Relaxed structures from a DFT study of GaMe3 adsorbed on Si0.5Ge0.5(100), with OH on each dimer's Si and H on its Ge, on alternate sides of the row

They can include metastable forms and reference structures, such as a clean host or a free molecule. Learned potentials proposed many of the starting structures, and made any amorphous part.

A slab (C3GaGe28H33O4Si28), relaxed in r2SCAN+rVV10 with the first 32 atoms held:
97
Lattice="11.0667 0 0 0 11.0667 0 0 0 32" pbc="T T F"
H 3.598 0.842 5.015
H 9.121 0.841 5.006
H 4.704 1.916 5.021
H 10.257 1.954 5.036
H 0.807 3.582 5.037
H 6.372 3.599 5.017
H 1.93 4.685 5.029
H 7.483 4.721 5.046
H 9.133 6.326 5.044
H 3.584 6.371 5
H 4.724 7.489 5.036
H 10.237 7.505 5.044
H 0.831 9.102 5.049
H 6.342 9.119 5.042
H 1.928 10.234 5.017
H 7.467 10.225 5.018
Ge 2.767 0 5.959
Ge 8.3 0 5.959
Si 0 2.767 5.959
Ge 5.533 2.767 5.959
Ge 2.767 5.533 5.959
Si 8.3 5.533 5.959
Si 0 8.3 5.959
Si 5.533 8.3 5.959
Si 1.383 1.383 7.343
Ge 6.917 1.383 7.343
Si 4.15 4.15 7.343
Ge 9.683 4.15 7.343
Si 1.383 6.917 7.343
Si 6.917 6.917 7.343
Ge 4.15 9.683 7.343
Ge 9.683 9.683 7.343
Si 2.724 2.809 8.675
Si 0.051 5.516 8.701
Ge 5.537 5.528 8.722
Ge 2.753 8.273 8.74
Si 8.257 8.307 8.688
Si 5.546 11.054 8.715
Ge 0 0.041 8.762
Ge 8.331 2.736 8.786
Ge 4.117 1.392 9.993
Ge 9.67 6.909 9.984
Si 1.367 4.132 10.132
Si 6.936 4.156 10.066
Si 1.398 9.692 10.059
Si 9.713 1.395 10.224
Ge 4.162 6.913 10.216
Ge 6.906 9.676 10.164
Si 8.301 5.533 11.347
Ge 5.536 2.777 11.391
Ge 11.053 8.324 11.381
Si 2.775 11.046 11.353
Ge 8.335 0 11.639
Si 0.032 2.767 11.563
Ge 2.722 5.499 11.619
Si 5.533 8.31 11.62
Si 1.44 1.279 12.789
Si 6.998 6.85 12.798
Si 4.085 9.759 12.84
Ge 9.657 4.243 12.856
Ge 1.29 6.985 12.95
Si 9.762 9.611 12.922
Ge 6.827 1.429 12.959
Ge 4.2 4.08 12.972
Si 4.988 0.428 14.134
Ge 3.236 2.147 14.121
Si 6.083 5.089 14.064
Ge 8.787 7.772 14.116
Ge 2.261 8.889 14.129
Si 0.487 10.605 14.079
Ge 7.796 3.328 14.152
Si 10.529 6.052 14.174
H 8.325 8.127 15.542
H 2.768 2.456 15.554
H 8.187 3.027 15.606
H 2.711 5.082 15.564
O 5.697 5.665 15.621
H 2.667 8.553 15.573
O 0.003 11.066 15.596
O 10.811 5.671 15.749
O 5.316 10.957 15.663
H 6.223 6.412 15.929
H 0.659 5.505 16.023
H 0.619 0.529 16.109
H 5.424 2.713 16.102
H 5.523 0.577 16.311
C 2.757 5.195 16.652
H 2.461 6.212 16.921
H 2.063 4.481 17.106
C 5.276 2.964 17.159
Ga 4.604 4.827 17.293
H 4.552 2.259 17.576
H 6.231 2.843 17.674
H 5.171 7.096 18.373
C 5.401 6.053 18.608
H 6.487 5.942 18.661
H 5.009 5.858 19.609

A slab (C3GaGe28H33O4Si28), relaxed in r2SCAN+rVV10 with the first 32 atoms held:
97
Lattice="11.0667 0 0 0 11.0667 0 0 0 32" pbc="T T F"
H 3.598 0.842 5.015
H 9.121 0.841 5.006
H 4.704 1.916 5.021
H 10.257 1.954 5.036
H 0.807 3.582 5.037
H 6.372 3.599 5.017
H 1.93 4.685 5.029
H 7.483 4.721 5.046
H 9.133 6.326 5.044
H 3.584 6.371 5
H 4.724 7.489 5.036
H 10.237 7.505 5.044
H 0.831 9.102 5.049
H 6.342 9.119 5.042
H 1.928 10.234 5.017
H 7.467 10.225 5.018
Ge 2.767 0 5.959
Ge 8.3 0 5.959
Si 0 2.767 5.959
Ge 5.533 2.767 5.959
Ge 2.767 5.533 5.959
Si 8.3 5.533 5.959
Si 0 8.3 5.959
Si 5.533 8.3 5.959
Si 1.383 1.383 7.343
Ge 6.917 1.383 7.343
Si 4.15 4.15 7.343
Ge 9.683 4.15 7.343
Si 1.383 6.917 7.343
Si 6.917 6.917 7.343
Ge 4.15 9.683 7.343
Ge 9.683 9.683 7.343
Si 2.723 2.81 8.674
Si 0.047 5.521 8.704
Ge 5.537 5.528 8.722
Ge 2.752 8.274 8.741
Si 8.258 8.306 8.69
Si 5.551 11.05 8.712
Ge 0 0.04 8.762
Ge 8.332 2.736 8.785
Ge 4.125 1.393 9.982
Ge 9.664 6.909 9.996
Si 1.366 4.138 10.129
Si 6.935 4.153 10.063
Si 1.396 9.694 10.061
Si 9.713 1.392 10.225
Ge 4.162 6.915 10.216
Ge 6.907 9.672 10.167
Si 2.788 11.048 11.341
Ge 5.534 2.775 11.385
Si 8.287 5.531 11.355
Ge 11.053 8.328 11.393
Ge 8.333 0 11.643
Si 0.03 2.771 11.558
Ge 2.724 5.498 11.617
Si 5.535 8.306 11.624
Si 1.468 1.3 12.77
Si 6.975 6.831 12.813
Si 4.098 9.774 12.833
Ge 9.637 4.223 12.856
Si 9.754 9.614 12.941
Ge 6.828 1.434 12.959
Ge 4.208 4.082 12.961
Ge 1.286 6.978 12.954
Si 0.529 10.611 14.024
Si 4.997 0.444 14.148
Ge 3.25 2.163 14.136
Si 6.044 5.091 14.121
Ge 8.779 7.752 14.103
Ge 2.281 8.882 14.118
Ge 7.772 3.334 14.165
Si 10.52 6.021 14.157
H 8.311 8.084 15.529
O 0.157 0.141 15.577
H 2.776 2.486 15.568
H 8.188 3.002 15.608
O 5.563 5.55 15.637
H 2.666 8.582 15.573
H 8.265 10.714 15.579
O 5.298 0.009 15.707
O 10.828 5.494 15.692
H 0.704 0.881 15.869
H 6.22 11.023 15.999
H 6.166 6.103 16.141
H 10.972 8.294 16.115
H 11.018 6.184 16.341
C 8.31 10.795 16.671
H 8.006 0.735 16.968
H 7.62 10.064 17.104
C 10.811 8.545 17.169
Ga 10.162 10.418 17.285
H 10.071 7.85 17.575
H 0.689 8.411 17.699
H 10.798 1.637 18.287
H 1.01 0.452 18.619
C 10.996 0.596 18.558
H 10.595 0.449 19.564

A slab (C3GaGe28H33O4Si28), relaxed in r2SCAN+rVV10 with the first 32 atoms held:
97
Lattice="11.0667 0 0 0 11.0667 0 0 0 32" pbc="T T F"
H 3.598 0.842 5.015
H 9.121 0.841 5.006
H 4.704 1.916 5.021
H 10.257 1.954 5.036
H 0.807 3.582 5.037
H 6.372 3.599 5.017
H 1.93 4.685 5.029
H 7.483 4.721 5.046
H 9.133 6.326 5.044
H 3.584 6.371 5
H 4.724 7.489 5.036
H 10.237 7.505 5.044
H 0.831 9.102 5.049
H 6.342 9.119 5.042
H 1.928 10.234 5.017
H 7.467 10.225 5.018
Ge 2.767 0 5.959
Ge 8.3 0 5.959
Si 0 2.767 5.959
Ge 5.533 2.767 5.959
Ge 2.767 5.533 5.959
Si 8.3 5.533 5.959
Si 0 8.3 5.959
Si 5.533 8.3 5.959
Si 1.383 1.383 7.343
Ge 6.917 1.383 7.343
Si 4.15 4.15 7.343
Ge 9.683 4.15 7.343
Si 1.383 6.917 7.343
Si 6.917 6.917 7.343
Ge 4.15 9.683 7.343
Ge 9.683 9.683 7.343
Si 2.725 2.81 8.673
Si 0.048 5.517 8.705
Ge 5.539 5.525 8.721
Ge 2.756 8.274 8.742
Si 8.259 8.307 8.687
Si 5.546 11.051 8.716
Ge 11.063 0.043 8.759
Ge 8.333 2.738 8.788
Ge 4.117 1.392 9.991
Ge 9.662 6.908 9.99
Si 1.369 4.131 10.13
Si 6.936 4.155 10.07
Si 1.391 9.694 10.053
Si 9.716 1.396 10.228
Ge 4.165 6.909 10.215
Ge 6.909 9.672 10.165
Si 2.749 0 11.346
Ge 5.537 2.771 11.391
Si 8.278 5.549 11.36
Ge 11.054 8.325 11.38
Si 0.041 2.765 11.567
Ge 2.737 5.483 11.615
Si 5.545 8.298 11.62
Ge 8.345 11.056 11.641
Si 1.438 1.287 12.826
Ge 9.647 4.24 12.831
Si 6.986 6.849 12.85
Si 4.078 9.763 12.788
Ge 1.299 6.974 12.934
Si 9.776 9.612 12.93
Ge 6.854 1.437 12.962
Ge 4.229 4.085 12.972
Si 4.977 0.444 14.062
Ge 3.241 2.175 14.14
Si 6.072 5.099 14.143
Si 10.53 6.031 14.141
Ge 8.801 7.779 14.125
Ge 2.273 8.887 14.102
Si 0.505 10.593 14.111
Ge 7.8 3.35 14.15
H 2.709 8.564 15.549
H 8.321 0.38 15.567
H 2.835 2.477 15.589
H 8.249 3.032 15.581
H 8.377 8.137 15.558
O 5.364 10.929 15.616
O 10.864 5.464 15.66
O 5.74 5.636 15.672
O 0.226 10.97 15.69
H 4.831 10.185 15.921
H 10.38 0.075 15.967
H 5.595 2.807 16.12
H 5.587 4.944 16.328
H 0.155 6.087 16.298
C 8.293 0.325 16.66
H 8.608 10.394 16.975
H 8.982 1.071 17.066
C 5.767 2.558 17.172
Ga 6.447 0.697 17.295
H 6.502 3.262 17.573
H 4.824 2.679 17.709
H 5.857 9.484 18.341
C 5.652 10.526 18.602
H 4.57 10.658 18.682
H 6.071 10.692 19.597

A slab (C3GaGe28H33O4Si28), relaxed in r2SCAN+rVV10 with the first 32 atoms held:
97
Lattice="11.0667 0 0 0 11.0667 0 0 0 32" pbc="T T F"
H 3.598 0.842 5.015
H 9.121 0.841 5.006
H 4.704 1.916 5.021
H 10.257 1.954 5.036
H 0.807 3.582 5.037
H 6.372 3.599 5.017
H 1.93 4.685 5.029
H 7.483 4.721 5.046
H 9.133 6.326 5.044
H 3.584 6.371 5
H 4.724 7.489 5.036
H 10.237 7.505 5.044
H 0.831 9.102 5.049
H 6.342 9.119 5.042
H 1.928 10.234 5.017
H 7.467 10.225 5.018
Ge 2.767 0 5.959
Ge 8.3 0 5.959
Si 0 2.767 5.959
Ge 5.533 2.767 5.959
Ge 2.767 5.533 5.959
Si 8.3 5.533 5.959
Si 0 8.3 5.959
Si 5.533 8.3 5.959
Si 1.383 1.383 7.343
Ge 6.917 1.383 7.343
Si 4.15 4.15 7.343
Ge 9.683 4.15 7.343
Si 1.383 6.917 7.343
Si 6.917 6.917 7.343
Ge 4.15 9.683 7.343
Ge 9.683 9.683 7.343
Si 2.724 2.808 8.675
Si 0.046 5.518 8.704
Ge 5.538 5.527 8.722
Ge 2.756 8.275 8.739
Si 8.258 8.305 8.689
Si 5.548 11.049 8.716
Ge 0 0.042 8.76
Ge 8.333 2.738 8.785
Ge 4.117 1.387 9.99
Ge 9.662 6.905 9.995
Si 1.364 4.13 10.129
Si 6.94 4.16 10.066
Si 1.395 9.692 10.056
Si 9.715 1.396 10.223
Ge 4.165 6.915 10.213
Ge 6.908 9.669 10.169
Ge 5.544 2.769 11.378
Si 8.282 5.543 11.369
Ge 11.053 8.326 11.38
Si 2.769 11.047 11.354
Si 0.028 2.771 11.567
Ge 2.722 5.498 11.606
Si 5.541 8.297 11.629
Ge 8.347 11.06 11.634
Si 1.426 1.274 12.799
Si 6.989 6.849 12.849
Si 4.082 9.75 12.826
Ge 6.848 1.431 12.949
Ge 4.237 4.112 12.942
Ge 9.65 4.246 12.86
Ge 1.292 6.982 12.942
Si 9.771 9.611 12.926
Ge 3.286 2.151 14.033
Si 5.018 0.406 14.105
Si 6.073 5.1 14.141
Ge 8.787 7.789 14.133
Ge 2.27 8.88 14.13
Si 0.495 10.592 14.1
Ge 7.791 3.331 14.16
Si 10.523 6.064 14.166
H 2.791 2.475 15.494
H 8.21 2.985 15.599
O 5.702 5.664 15.65
H 8.363 8.157 15.559
H 2.678 8.535 15.572
O 5.315 10.923 15.635
O 0.013 11.026 15.622
O 10.819 5.674 15.74
H 0.665 5.564 16.026
H 2.662 5.136 16.131
H 0.68 0.287 16.235
H 5.726 0.475 16.246
H 5.722 2.676 16.32
H 5.344 5.029 16.278
C 2.626 4.794 17.172
C 5.291 2.709 17.326
Ga 3.321 2.946 17.314
H 2.497 0.527 17.536
H 1.599 4.829 17.544
H 1.134 1.665 17.78
H 5.56 1.784 17.843
H 3.217 5.503 17.756
H 5.8 3.519 17.857
C 2.191 1.478 17.983
H 2.299 1.37 19.065

A slab (C3GaGe28H33O4Si28), relaxed in r2SCAN+rVV10 with the first 32 atoms held:
97
Lattice="11.0667 0 0 0 11.0667 0 0 0 32" pbc="T T F"
H 3.598 0.842 5.015
H 9.121 0.841 5.006
H 4.704 1.916 5.021
H 10.257 1.954 5.036
H 0.807 3.582 5.037
H 6.372 3.599 5.017
H 1.93 4.685 5.029
H 7.483 4.721 5.046
H 9.133 6.326 5.044
H 3.584 6.371 5
H 4.724 7.489 5.036
H 10.237 7.505 5.044
H 0.831 9.102 5.049
H 6.342 9.119 5.042
H 1.928 10.234 5.017
H 7.467 10.225 5.018
Ge 2.767 0 5.959
Ge 8.3 0 5.959
Si 0 2.767 5.959
Ge 5.533 2.767 5.959
Ge 2.767 5.533 5.959
Si 8.3 5.533 5.959
Si 0 8.3 5.959
Si 5.533 8.3 5.959
Si 1.383 1.383 7.343
Ge 6.917 1.383 7.343
Si 4.15 4.15 7.343
Ge 9.683 4.15 7.343
Si 1.383 6.917 7.343
Si 6.917 6.917 7.343
Ge 4.15 9.683 7.343
Ge 9.683 9.683 7.343
Si 5.539 0.003 8.709
Si 2.742 2.805 8.678
Si 0.039 5.519 8.708
Ge 5.536 5.528 8.723
Ge 2.754 8.275 8.74
Si 8.266 8.278 8.686
Ge 11.06 0.049 8.755
Ge 8.336 2.738 8.79
Ge 4.149 1.42 10.033
Ge 9.639 6.867 10.037
Si 1.39 9.704 10.043
Si 1.379 4.136 10.107
Si 6.935 4.157 10.07
Ge 6.902 9.667 10.102
Si 9.718 1.4 10.232
Ge 4.159 6.908 10.216
Si 2.751 0.013 11.34
Si 8.234 5.498 11.441
Ge 11.045 8.329 11.357
Ge 5.585 2.812 11.461
Si 0.059 2.791 11.55
Ge 2.728 5.475 11.612
Si 5.536 8.341 11.573
Ge 8.316 11.023 11.576
Si 1.455 1.315 12.813
Si 6.952 6.915 12.828
Si 4.052 9.762 12.78
Ge 9.656 4.193 12.894
Ge 1.285 6.985 12.907
Si 9.77 9.634 12.888
Ge 6.858 1.358 12.95
Ge 4.223 4.104 13.008
Si 4.987 0.378 14.102
Si 10.532 6.051 14.131
Ge 8.801 7.808 14.096
Ge 2.231 8.897 14.084
Si 0.503 10.611 14.059
Ge 3.273 2.157 14.161
Si 5.49 5.729 14.246
H 9.633 1.438 14.3
Ge 8.518 2.526 14.312
O 4.281 6.723 14.801
H 4.541 7.528 15.261
H 7.441 4.832 15.472
H 8.389 8.173 15.537
H 2.84 2.466 15.608
H 2.587 8.634 15.558
O 5.307 10.746 15.575
O 10.909 5.565 15.674
O 0.238 10.95 15.667
H 10.71 0.626 15.815
C 6.448 5.183 15.774
H 0.45 6.132 16.158
H 5.586 0.265 16.286
H 5.904 4.422 16.337
H 6.595 6.053 16.42
Ga 8.057 2.916 16.68
H 5.585 2.115 16.838
C 6.459 2.091 17.493
H 10.373 3.627 17.532
H 6.691 1.053 17.759
C 9.348 3.787 17.863
H 9.175 4.865 17.854
H 6.198 2.604 18.42
H 9.223 3.422 18.884
